Relaxed surfaces of Ho2S3 (R-3c)

Miller indices refer to the conventional cell with roughly a = 6.9 Å, c = 18.5 Å. A slab's termination, or an adsorbate's site, needn't be the most stable one. Unless it was free, the lattice is the bulk crystal's, which may come from another functional.

A (0001) slab (12 Ho and 18 S atoms), relaxed in r2SCAN+rVV10:
30
Lattice="6.8177 0 0 -3.4089 5.9043 0 0 0 33.0486" pbc="T T F"
S 4.477 0.111 8.782
S 1.267 1.972 8.782
S 4.483 3.821 8.782
Ho 0 0 9.844
Ho 0 3.936 9.897
Ho 3.409 1.968 10.284
S -0.954 2.005 11.805
S 2.15 4.075 11.805
S -1.195 5.728 11.805
Ho 0 0 13.342
Ho 0 3.936 13.572
S 0.984 1.86 15.033
S -2.29 4.122 15.033
S 1.306 5.826 15.033
Ho 3.409 1.968 16.155
Ho 0 0 16.894
S 2.425 0.108 18.016
S 5.512 2.046 18.016
S 2.29 3.751 18.016
Ho 0 3.936 19.476
Ho 3.409 1.968 19.707
S 1.195 2.144 21.243
S -2.15 3.797 21.243
S 0.954 5.867 21.243
Ho 0 0 22.765
Ho 3.409 1.968 23.204
Ho 0 3.936 23.152
S -1.068 1.857 24.267
S 2.335 4.051 24.267
S -1.267 5.901 24.267
